Relaxed structures from a DFT study of P on In's site in free-standing monolayer InSe

They can include metastable forms and reference structures, such as a clean host or a free molecule. Learned potentials proposed many of the starting structures, and made any amorphous part.

A slab (In127PSe128), relaxed in r2SCAN+rVV10:
256
Lattice="32.0571 0 0 -16.0285 27.7622 0 0 0 21" pbc="T T F"
Se 8.009 2.311 7.835
Se 12.019 2.312 7.842
Se 16.028 2.311 7.847
Se 20.037 2.312 7.84
Se 24.048 2.312 7.834
Se 3.993 2.373 7.759
Se 28.065 2.374 7.758
Se -1.996 5.813 7.815
Se 1.997 5.813 7.816
Se 6.006 5.799 7.831
Se 10.015 5.781 7.835
Se 14.024 5.778 7.843
Se 18.033 5.778 7.843
Se 22.042 5.781 7.835
Se 26.051 5.799 7.831
Se 12.021 9.247 7.839
Se 16.029 9.245 7.841
Se 20.037 9.247 7.839
Se -4.008 9.275 7.827
Se 0 9.269 7.841
Se 4.007 9.274 7.827
Se 8.014 9.257 7.831
Se 24.043 9.258 7.832
Se -6.01 12.733 7.834
Se -2.003 12.74 7.834
Se 2.003 12.74 7.834
Se 6.01 12.733 7.833
Se 10.016 12.72 7.836
Se 14.025 12.713 7.839
Se 18.033 12.714 7.84
Se 22.041 12.72 7.838
Se -8.013 16.194 7.838
Se -4.008 16.204 7.839
Se 0 16.207 7.838
Se 4.007 16.204 7.838
Se 8.013 16.194 7.836
Se 12.019 16.182 7.835
Se 16.029 16.182 7.838
Se 20.038 16.182 7.837
Se 14.018 19.648 7.844
Se 18.04 19.648 7.845
Se -10.017 19.655 7.845
Se -6.011 19.669 7.839
Se -2.004 19.674 7.841
Se 2.003 19.674 7.84
Se 6.01 19.669 7.837
Se 10.017 19.655 7.842
Se -12.012 23.108 7.782
Se -8.017 23.134 7.839
Se -4.008 23.139 7.838
Se -0.001 23.142 7.842
Se 4.007 23.139 7.836
Se 8.017 23.134 7.837
Se 12.012 23.108 7.78
Se 16.029 23.104 7.825
Se -10.005 26.589 7.792
Se -6.014 26.609 7.839
Se -2.006 26.609 7.848
Se 2.005 26.609 7.847
Se 6.014 26.609 7.837
Se 10.005 26.59 7.79
Se -14.05 26.588 7.896
Se 14.051 26.588 7.895
Se 0 2.365 7.983
In 4.031 0.056 8.991
In 28.026 0.056 8.989
In 12.016 0.001 9.121
In 16.028 -0.001 9.124
In 20.041 0.001 9.118
In 0 0.068 9.142
In 5.995 3.477 9.09
In 10.012 3.469 9.112
In 14.022 3.466 9.121
In 18.035 3.466 9.12
In 22.045 3.469 9.111
In 26.062 3.477 9.09
In 8.011 6.945 9.108
In 12.018 6.934 9.115
In 16.029 6.933 9.119
In 20.04 6.934 9.115
In 24.046 6.945 9.108
In -3.996 6.961 9.103
In 0 6.953 9.122
In 3.996 6.962 9.103
In -6.011 10.418 9.109
In -2.005 10.426 9.111
In 2.005 10.426 9.11
In 6.011 10.418 9.108
In 10.016 10.406 9.112
In 14.024 10.4 9.116
In 18.033 10.4 9.116
In 22.041 10.406 9.113
In -8.014 13.88 9.113
In -4.008 13.889 9.113
In 0 13.892 9.113
In 4.008 13.889 9.111
In 8.014 13.88 9.111
In 12.02 13.87 9.113
In 16.029 13.868 9.115
In 20.037 13.87 9.115
In 10.018 17.34 9.113
In 14.022 17.331 9.114
In 18.035 17.331 9.115
In 22.039 17.34 9.116
In -6.012 17.355 9.116
In -2.004 17.359 9.116
In 2.004 17.359 9.115
In 6.012 17.355 9.113
In -12.017 20.823 9.112
In -8.015 20.82 9.115
In -4.008 20.827 9.116
In 0 20.828 9.117
In 4.008 20.827 9.114
In 8.014 20.82 9.112
In 12.017 20.823 9.11
In 16.028 20.796 9.112
In 14.012 24.227 9.104
In 18.045 24.227 9.105
In -10.042 24.281 9.088
In -6.012 24.294 9.111
In -2.006 24.294 9.119
In 2.005 24.294 9.118
In 6.012 24.294 9.109
In 10.042 24.281 9.086
In -8.027 27.758 9.105
In 8.027 27.758 9.104
In 2.078 3.551 9.184
In 29.979 3.551 9.184
P 16.029 26.439 11.286
In 3.99 0.116 11.754
In 28.067 0.116 11.752
In 12.004 0.001 11.906
In 16.028 -0.002 11.91
In 20.053 0.001 11.903
In 5.975 3.473 11.881
In 10.004 3.463 11.897
In 14.02 3.464 11.906
In 18.037 3.464 11.906
In 22.053 3.463 11.896
In 26.082 3.473 11.881
In -3.982 6.948 11.89
In 0 6.947 11.914
In 3.983 6.949 11.89
In 8.006 6.938 11.892
In 12.015 6.931 11.901
In 16.029 6.931 11.904
In 20.043 6.93 11.901
In 24.051 6.938 11.892
In -6.008 10.414 11.894
In -2.005 10.425 11.896
In 2.005 10.425 11.895
In 6.009 10.414 11.892
In 10.013 10.402 11.897
In 14.023 10.398 11.901
In 18.034 10.398 11.901
In 22.044 10.402 11.898
In -8.012 13.877 11.898
In -4.008 13.889 11.898
In 0 13.892 11.898
In 4.008 13.889 11.896
In 8.012 13.877 11.896
In 12.019 13.866 11.898
In 16.029 13.864 11.9
In 20.039 13.866 11.9
In 10.015 17.334 11.897
In 14.02 17.322 11.898
In 18.037 17.322 11.899
In 22.042 17.334 11.9
In -6.013 17.357 11.901
In -2.004 17.361 11.901
In 2.005 17.361 11.9
In 6.013 17.357 11.899
In -12.01 20.805 11.905
In -8.017 20.825 11.9
In -4.01 20.829 11.902
In 0 20.829 11.902
In 4.01 20.829 11.9
In 8.017 20.825 11.897
In 12.01 20.806 11.903
In 16.028 20.766 11.898
In 13.986 24.127 11.878
In 18.071 24.127 11.879
In -10.053 24.283 11.878
In -6.018 24.297 11.893
In -2.008 24.295 11.904
In 2.008 24.295 11.903
In 6.018 24.297 11.892
In 10.053 24.282 11.876
In -8.071 27.757 11.894
In 8.07 27.757 11.893
In -1.931 3.47 11.96
In 1.931 3.47 11.96
Se -14.282 26.672 12.759
Se 14.282 26.672 12.759
Se 0 2.155 12.969
Se -10.146 26.616 13.119
Se 10.145 26.616 13.117
Se 3.993 2.311 13.182
Se 7.985 2.311 13.155
Se 12.009 2.313 13.179
Se 16.029 2.312 13.182
Se 20.048 2.312 13.178
Se 24.071 2.31 13.155
Se 28.064 2.31 13.181
Se -2.004 5.818 13.198
Se 2.005 5.818 13.198
Se 5.996 5.785 13.154
Se 10.006 5.777 13.172
Se 14.021 5.778 13.178
Se 18.036 5.778 13.178
Se 22.051 5.776 13.171
Se 26.061 5.784 13.154
Se 12.017 9.245 13.174
Se 16.029 9.245 13.178
Se 20.04 9.245 13.175
Se 24.049 9.25 13.171
Se -4.007 9.265 13.168
Se 0 9.277 13.168
Se 4.008 9.266 13.167
Se 8.008 9.25 13.17
Se -6.008 12.727 13.173
Se -2.004 12.739 13.174
Se 2.005 12.739 13.173
Se 6.009 12.727 13.171
Se 10.013 12.716 13.173
Se 14.023 12.712 13.175
Se 18.034 12.712 13.176
Se 22.044 12.715 13.175
Se -8.01 16.189 13.178
Se -4.008 16.204 13.175
Se 0.001 16.206 13.175
Se 4.009 16.204 13.173
Se 8.011 16.19 13.175
Se 12.016 16.177 13.178
Se 16.028 16.178 13.176
Se 20.041 16.177 13.18
Se -10.01 19.648 13.175
Se 10.01 19.648 13.172
Se 14.014 19.636 13.172
Se 18.042 19.636 13.173
Se -6.014 19.673 13.177
Se -2.005 19.675 13.177
Se 2.006 19.675 13.176
Se 6.015 19.673 13.175
Se -11.981 23.093 13.242
Se -4.017 23.144 13.177
Se 0 23.143 13.179
Se 4.017 23.144 13.176
Se 11.981 23.093 13.24
Se 16.028 23.076 13.185
Se -8.034 23.152 13.158
Se 8.034 23.152 13.155
Se -6.052 26.611 13.166
Se -2.015 26.608 13.18
Se 2.015 26.608 13.178
Se 6.051 26.611 13.165

A slab (In71PSe72, charge -1, net moment 1 μB), relaxed in rev-vdW-DF2:
144
Lattice="24.2958 0 0 -12.1479 21.0408 0 0 0 21" pbc="T T F"
Se 4.031 2.41 7.733
Se 20.268 2.407 7.737
Se -6.051 19.855 7.749
Se 8.096 2.338 7.799
Se 12.15 2.337 7.802
Se 16.203 2.337 7.803
Se 10.122 5.843 7.802
Se 14.176 5.842 7.802
Se -2.015 5.866 7.802
Se 2.018 5.866 7.803
Se 6.071 5.861 7.801
Se 18.228 5.859 7.801
Se 12.148 9.346 7.807
Se 16.2 9.349 7.799
Se -4.045 9.366 7.8
Se 0.002 9.363 7.817
Se 4.049 9.366 7.803
Se 8.098 9.351 7.803
Se 10.117 12.849 7.816
Se 14.18 12.848 7.812
Se -6.073 12.857 7.807
Se -2.021 12.867 7.803
Se 2.026 12.867 7.807
Se 6.076 12.857 7.814
Se -8.094 16.347 7.757
Se 8.096 16.346 7.765
Se 12.149 16.339 7.793
Se -4.048 16.367 7.8
Se 0.002 16.37 7.796
Se 4.052 16.367 7.807
Se -10.146 19.857 7.842
Se -2.022 19.878 7.802
Se 2.025 19.877 7.806
Se 6.054 19.855 7.756
Se 10.145 19.855 7.848
Se 0.001 2.404 7.933
In 4.076 0.053 8.953
In 20.222 0.053 8.964
In 12.149 0.003 9.098
In 0 0.078 9.097
In 6.062 3.514 9.071
In 10.123 3.504 9.088
In 14.176 3.504 9.09
In 18.237 3.514 9.074
In -4.039 7.029 9.092
In 0.001 7.025 9.117
In 4.041 7.028 9.093
In 8.098 7.013 9.092
In 12.149 7.005 9.093
In 16.201 7.013 9.091
In -6.073 10.518 9.092
In -2.023 10.531 9.099
In 2.027 10.531 9.101
In 6.075 10.517 9.098
In 10.122 10.509 9.098
In 14.177 10.508 9.095
In -8.093 14.034 9.092
In -4.047 14.03 9.091
In 0.002 14.036 9.094
In 4.051 14.03 9.098
In 8.096 14.033 9.1
In 12.15 14.009 9.095
In -6.093 17.526 9.065
In -2.022 17.538 9.085
In 2.025 17.538 9.089
In 6.096 17.527 9.074
In 10.123 17.482 9.096
In 14.177 17.485 9.091
In -4.057 21.037 9.083
In 4.059 21.037 9.088
In 2.09 3.577 9.189
In 22.209 3.578 9.191
P 12.149 19.698 11.25
In 4.046 0.104 11.742
In 20.253 0.103 11.753
In 12.149 0 11.909
In 6.045 3.509 11.885
In 10.119 3.497 11.897
In 14.18 3.497 11.899
In 18.254 3.509 11.888
In -4.025 7.013 11.902
In 0.001 7.018 11.93
In 4.028 7.013 11.902
In 8.093 7.004 11.9
In 12.149 6.998 11.902
In 16.206 7.003 11.899
In -6.067 10.508 11.899
In -2.024 10.532 11.907
In 2.027 10.532 11.91
In 6.069 10.508 11.905
In 10.119 10.497 11.906
In 14.18 10.496 11.903
In -8.084 14.014 11.909
In -4.048 14.035 11.899
In 0.001 14.039 11.903
In 4.051 14.035 11.907
In 8.086 14.013 11.917
In 12.15 13.984 11.905
In 10.074 17.375 11.897
In 14.226 17.38 11.891
In -6.096 17.528 11.878
In -2.023 17.54 11.892
In 2.026 17.541 11.896
In 6.099 17.528 11.888
In -4.092 21.033 11.897
In 4.094 21.034 11.902
In -1.939 3.488 11.992
In 1.942 3.485 11.991
Se -10.389 19.955 12.75
Se 10.393 19.951 12.751
Se 0.001 2.174 13.046
Se -6.188 19.882 13.135
Se 6.188 19.883 13.142
Se 4.044 2.323 13.194
Se 8.079 2.335 13.17
Se 12.149 2.339 13.191
Se 16.22 2.336 13.174
Se 20.255 2.326 13.198
Se 6.063 5.84 13.18
Se 10.119 5.833 13.188
Se 14.18 5.834 13.188
Se 18.236 5.841 13.181
Se -2.025 5.872 13.223
Se 2.027 5.871 13.222
Se 8.093 9.338 13.197
Se 12.15 9.336 13.193
Se 16.206 9.338 13.194
Se -4.045 9.355 13.193
Se 0.001 9.375 13.197
Se 4.047 9.353 13.196
Se -6.062 12.846 13.19
Se 6.064 12.845 13.197
Se 10.117 12.836 13.194
Se 14.184 12.835 13.191
Se -2.024 12.875 13.193
Se 2.025 12.875 13.196
Se 12.152 16.32 13.202
Se -4.058 16.385 13.173
Se 0 16.38 13.19
Se 4.06 16.386 13.18
Se -2.049 19.877 13.181
Se 2.049 19.878 13.184
Se -8.041 16.324 13.26
Se 8.044 16.324 13.267

A slab (In127PSe128, charge -1, net moment 1 μB), relaxed in r2SCAN+rVV10:
256
Lattice="32.0571 0 0 -16.0285 27.7622 0 0 0 21" pbc="T T F"
Se -13.959 26.564 7.67
Se -9.97 26.588 7.749
Se 8.021 2.319 7.803
Se 12.03 2.315 7.822
Se 16.039 2.313 7.84
Se 3.995 2.384 7.755
Se 1.997 5.802 7.839
Se 6.011 5.807 7.814
Se 10.022 5.79 7.818
Se 14.032 5.784 7.831
Se 18.041 5.78 7.844
Se 20.042 9.247 7.844
Se 4.007 9.271 7.828
Se 8.018 9.265 7.824
Se 12.025 9.257 7.829
Se 16.033 9.252 7.836
Se -6.007 12.716 7.843
Se -2.003 12.721 7.845
Se 2.002 12.729 7.84
Se 6.012 12.735 7.833
Se 10.02 12.731 7.834
Se 14.027 12.725 7.836
Se 18.033 12.721 7.838
Se 22.042 12.717 7.84
Se -8.012 16.187 7.833
Se -4.005 16.191 7.838
Se 0.002 16.197 7.841
Se 4.01 16.202 7.844
Se 8.015 16.203 7.843
Se 12.021 16.199 7.844
Se 16.024 16.197 7.841
Se 20.033 16.189 7.833
Se -10.02 19.654 7.831
Se -6.006 19.659 7.825
Se -1.998 19.665 7.836
Se 2.01 19.67 7.846
Se 18.025 19.667 7.843
Se -12.009 23.104 7.752
Se -8.004 23.126 7.808
Se -3.998 23.133 7.821
Se 0.009 23.137 7.841
Se -5.994 26.607 7.809
Se -1.993 26.607 7.833
Se 20.05 2.31 7.859
Se 24.063 2.305 7.883
Se 28.077 2.3 7.914
Se -1.993 5.759 7.882
Se 22.051 5.775 7.858
Se 26.06 5.768 7.876
Se -4.002 9.242 7.856
Se -0.003 9.248 7.858
Se 24.05 9.243 7.85
Se 6.018 19.675 7.858
Se 10.021 19.674 7.869
Se 14.014 19.673 7.861
Se 4.019 23.141 7.861
Se 8.033 23.149 7.893
Se 12.025 23.148 7.884
Se 15.985 23.149 7.882
Se 2.016 26.607 7.852
Se 6.03 26.607 7.874
Se 10.059 26.61 7.934
Se 0.017 2.34 7.957
Se 14.043 26.61 7.965
In 4.024 0.024 8.929
In -10.041 24.282 9.048
In 8.015 -0.002 9.07
In 12.024 0.001 9.099
In 16.035 -0.001 9.117
In 20.051 -0.003 9.137
In 6.002 3.477 9.067
In 10.016 3.472 9.087
In 14.029 3.469 9.106
In 18.043 3.466 9.122
In 22.058 3.462 9.141
In -3.988 6.926 9.148
In 8.013 6.946 9.093
In 12.022 6.94 9.101
In 16.035 6.937 9.111
In 20.047 6.933 9.123
In 24.059 6.929 9.135
In 4 6.951 9.103
In -6.003 10.4 9.125
In -2.002 10.406 9.129
In 2.002 10.411 9.117
In 6.011 10.417 9.103
In 10.019 10.415 9.104
In 14.028 10.411 9.108
In 18.037 10.407 9.113
In 22.048 10.403 9.119
In -8.01 13.875 9.113
In -4.005 13.877 9.117
In -0.001 13.881 9.117
In 4.007 13.884 9.113
In 8.015 13.887 9.111
In 12.023 13.886 9.113
In 16.03 13.884 9.112
In 20.038 13.879 9.111
In -6.011 17.35 9.107
In 22.039 17.346 9.106
In -2.003 17.352 9.113
In 2.005 17.354 9.118
In 6.014 17.358 9.123
In 10.02 17.357 9.125
In 14.023 17.361 9.123
In 18.032 17.356 9.111
In -12.022 20.84 9.098
In -8.015 20.82 9.093
In -4.008 20.822 9.102
In 0.002 20.824 9.115
In 4.012 20.826 9.13
In 8.021 20.83 9.148
In 16.024 20.834 9.131
In -14.007 24.305 9.055
In -6.011 24.293 9.083
In -2.002 24.292 9.106
In 2.01 24.293 9.126
In -15.885 27.757 9.082
In 2.053 3.517 9.193
In 26.074 3.455 9.169
In 0.001 6.931 9.153
In 12.022 20.846 9.153
In 6.022 24.297 9.152
In 10.046 24.291 9.196
In 8.037 27.757 9.17
In 28.083 0.016 9.256
In 30.038 3.478 9.26
In 14.016 24.297 9.253
P 16.066 26.558 11.293
In 3.977 0.077 11.701
In 18.042 24.231 11.826
In -10.059 24.285 11.838
In 7.966 -0.001 11.857
In 11.996 0.001 11.884
In 16.017 -0.001 11.901
In 5.984 3.471 11.853
In 10.006 3.466 11.871
In 14.019 3.467 11.89
In 18.034 3.467 11.907
In 22.052 3.463 11.926
In -3.983 6.927 11.933
In 0.001 6.926 11.942
In 3.989 6.94 11.888
In 8.007 6.938 11.877
In 12.017 6.936 11.885
In 16.029 6.937 11.896
In 20.042 6.935 11.907
In 24.056 6.933 11.919
In -6.005 10.407 11.909
In -2.003 10.41 11.913
In 2.004 10.411 11.902
In 6.009 10.412 11.887
In 10.016 10.408 11.888
In 14.025 10.408 11.893
In 18.035 10.407 11.897
In 22.045 10.406 11.903
In -8.012 13.88 11.898
In -4.008 13.883 11.902
In -0.002 13.883 11.902
In 4.006 13.881 11.897
In 8.012 13.879 11.895
In 12.022 13.879 11.897
In 16.03 13.88 11.897
In 20.038 13.879 11.895
In -10.019 17.348 11.89
In 10.013 17.343 11.908
In -6.016 17.357 11.892
In -2.008 17.355 11.897
In 2 17.353 11.903
In 6.009 17.351 11.908
In 14.024 17.353 11.907
In 18.035 17.35 11.895
In -12.024 20.837 11.89
In -8.023 20.829 11.877
In -4.016 20.827 11.887
In -0.006 20.825 11.9
In 4.003 20.823 11.915
In 8.012 20.82 11.932
In 12.009 20.829 11.941
In 16.022 20.82 11.914
In -6.025 24.298 11.866
In -2.015 24.294 11.89
In 1.997 24.293 11.91
In 6.008 24.293 11.936
In 4.005 27.759 11.921
In -1.91 3.407 12.043
In 1.91 3.437 11.977
In 26.081 3.454 11.954
In 10.037 24.282 11.986
In 13.993 24.327 12.036
In 12.085 27.744 12.043
In 8.022 27.753 11.954
Se -14.245 26.73 12.77
Se 0.031 2.194 13.143
Se 4.019 2.287 13.129
Se 7.998 2.311 13.129
Se 6.01 5.779 13.143
Se -8.036 23.155 13.128
Se -10.121 26.62 13.07
Se -6.052 26.61 13.141
Se 12.009 2.314 13.157
Se 16.019 2.314 13.173
Se 20.029 2.315 13.191
Se 24.04 2.317 13.213
Se -2 5.807 13.229
Se 2.026 5.809 13.2
Se 10.013 5.778 13.152
Se 14.02 5.782 13.164
Se 18.029 5.784 13.177
Se 22.038 5.786 13.191
Se 26.049 5.792 13.202
Se 12.02 9.249 13.163
Se -4.008 9.264 13.19
Se 0.005 9.271 13.185
Se 4.016 9.262 13.167
Se 8.015 9.25 13.159
Se 16.028 9.251 13.17
Se 20.035 9.254 13.177
Se 24.043 9.257 13.184
Se -6.012 12.729 13.177
Se -2.006 12.735 13.18
Se 2.004 12.731 13.174
Se 6.011 12.723 13.169
Se 10.017 12.718 13.168
Se 14.026 12.718 13.17
Se 18.034 12.721 13.171
Se 22.04 12.724 13.173
Se -8.015 16.196 13.169
Se -4.013 16.202 13.171
Se -0.006 16.2 13.175
Se 4.001 16.193 13.177
Se 8.008 16.183 13.18
Se 12.021 16.184 13.18
Se 16.033 16.188 13.174
Se 20.039 16.189 13.17
Se 10.004 19.636 13.199
Se -10.016 19.663 13.154
Se -6.02 19.674 13.16
Se -2.015 19.671 13.169
Se 1.991 19.665 13.18
Se 5.997 19.656 13.193
Se 14.025 19.65 13.193
Se 18.044 19.655 13.168
Se -11.996 23.127 13.193
Se -4.026 23.143 13.157
Se -0.017 23.138 13.175
Se 3.989 23.132 13.195
Se 7.991 23.123 13.218
Se 16.068 23.117 13.186
Se -2.028 26.608 13.164
Se 1.985 26.606 13.184
Se 5.99 26.604 13.212
Se 9.994 26.598 13.244
Se 28.047 2.328 13.267
Se 11.978 23.072 13.292
Se 13.995 26.582 13.33

A slab (In71PSe72, charge -2), relaxed in rev-vdW-DF2:
144
Lattice="24.2958 0 0 -12.1479 21.0408 0 0 0 21" pbc="T T F"
Se -9.988 19.847 7.353
Se 4.056 2.426 7.627
Se 8.118 2.334 7.731
Se 2.02 5.883 7.731
Se 6.085 5.876 7.737
Se -5.994 19.815 7.693
Se 12.164 2.335 7.773
Se 16.21 2.333 7.793
Se -0.001 2.445 7.764
Se -2.03 5.843 7.777
Se 14.179 5.848 7.787
Se 18.226 5.833 7.803
Se 10.134 5.855 7.766
Se -4.062 9.362 7.795
Se -0.009 9.361 7.783
Se 4.052 9.375 7.76
Se 8.11 9.373 7.777
Se 12.157 9.371 7.799
Se 16.19 9.361 7.8
Se -6.114 12.892 7.843
Se -2.036 12.863 7.794
Se 2.025 12.871 7.788
Se 6.076 12.871 7.793
Se 10.131 12.885 7.812
Se -8.222 16.431 7.821
Se -4.073 16.359 7.803
Se 0.002 16.365 7.787
Se 4.059 16.382 7.814
Se 8.065 16.368 7.819
Se -1.998 19.866 7.759
Se 2.048 19.869 7.789
Se 10.099 19.851 7.783
Se 20.263 2.291 7.858
Se 14.175 12.895 7.853
Se 12.081 16.401 7.855
Se 6.143 19.89 7.913
In 0.171 0.012 8.722
In 4.04 0.006 8.77
In 6.067 3.508 8.986
In 10.125 3.504 9.039
In 4.042 7.025 9.031
In 8.1 7.027 9.046
In -4.047 21.028 9.024
In 16.218 -0.001 9.108
In 14.189 3.502 9.071
In 18.243 3.483 9.1
In 2.075 3.551 9.073
In -4.038 7.012 9.08
In -0.004 7.006 9.064
In 12.153 7.025 9.068
In 16.207 7.016 9.08
In -6.085 10.538 9.089
In -2.031 10.523 9.078
In 2.024 10.525 9.062
In 6.074 10.534 9.065
In 14.177 10.549 9.101
In 10.127 10.552 9.082
In -4.06 14.032 9.095
In -0.005 14.029 9.076
In 4.055 14.041 9.085
In 8.098 14.047 9.112
In 12.141 14.084 9.132
In -8.129 14.152 9.128
In -6.168 17.505 9.055
In -2.037 17.533 9.058
In 2.029 17.536 9.087
In 0.016 21.032 9.063
In 22.248 3.526 9.167
In 6.085 17.531 9.165
In 10.064 17.551 9.209
In 13.916 17.841 9.193
In 8.204 21.027 9.264
P 12.367 19.607 10.786
In -8.172 21.023 11.572
In 6.026 3.473 11.793
In 10.103 3.494 11.844
In 4.019 6.986 11.837
In -4.11 21.02 11.829
In 1.905 3.42 11.877
In 14.175 3.497 11.876
In 18.244 3.474 11.905
In -4.022 6.979 11.887
In 0 6.98 11.876
In 8.081 7.001 11.851
In 12.143 7.013 11.873
In 16.203 7.007 11.886
In -2.021 10.507 11.885
In 2.027 10.511 11.868
In 6.066 10.515 11.869
In 10.119 10.533 11.888
In 14.175 10.532 11.906
In 18.236 10.491 11.891
In -8.062 14.033 11.95
In -4.038 14.019 11.901
In 0.004 14.022 11.883
In 4.058 14.031 11.894
In 8.097 14.069 11.92
In 12.132 14.071 11.936
In -9.859 17.29 11.921
In -6.09 17.477 11.878
In -2.013 17.53 11.861
In 2.039 17.531 11.894
In -0.029 21.03 11.869
In 4.036 21.027 11.908
In -1.939 3.427 11.971
In 6.131 17.524 11.974
In 10.229 17.801 12.02
In 8.263 20.964 12.097
Se -10.45 19.939 12.514
Se 0.007 2.097 12.975
Se 4.028 2.24 13.022
Se -6.205 19.887 13.034
Se 8.062 2.327 13.103
Se 12.125 2.337 13.146
Se 2.031 5.813 13.135
Se 6.054 5.806 13.106
Se 10.108 5.83 13.14
Se 4.047 9.323 13.143
Se -2.076 19.875 13.14
Se 16.177 2.342 13.184
Se 20.241 2.364 13.224
Se -2.01 5.843 13.186
Se 14.163 5.84 13.162
Se 18.222 5.841 13.168
Se -4.036 9.327 13.174
Se 0.01 9.338 13.154
Se 8.089 9.33 13.152
Se 12.141 9.341 13.173
Se 16.199 9.34 13.183
Se -6.035 12.809 13.195
Se -2.009 12.844 13.18
Se 2.025 12.844 13.165
Se 6.064 12.831 13.173
Se 10.113 12.842 13.197
Se 14.176 12.855 13.199
Se 8.131 16.339 13.225
Se -4.013 16.37 13.166
Se 0.001 16.361 13.167
Se 4.037 16.352 13.197
Se 12.21 16.383 13.201
Se 1.976 19.87 13.179
Se 6.019 19.882 13.201
Se -7.878 16.247 13.434
Se 9.916 19.779 13.647
